Relaxed crystal structures

NiGaO3 (P-1), relaxed in r2SCAN+U:
{"group": "P-1", "cell": {"a": 4.871, "b": 4.927, "c": 5.187, "alpha": 62.45, "beta": 89.3, "gamma": 62.32}, "sites": [["Ni", "2i", 0.1546, 0.1928, 0.4626], ["Ga", "2i", 0.3578, 0.7831, 0.0734], ["O", "2i", 0.049, 0.0075, 0.2537], ["O", "2i", 0.2529, 0.2919, 0.7481], ["O", "2i", 0.4294, 0.3167, 0.2421]]}
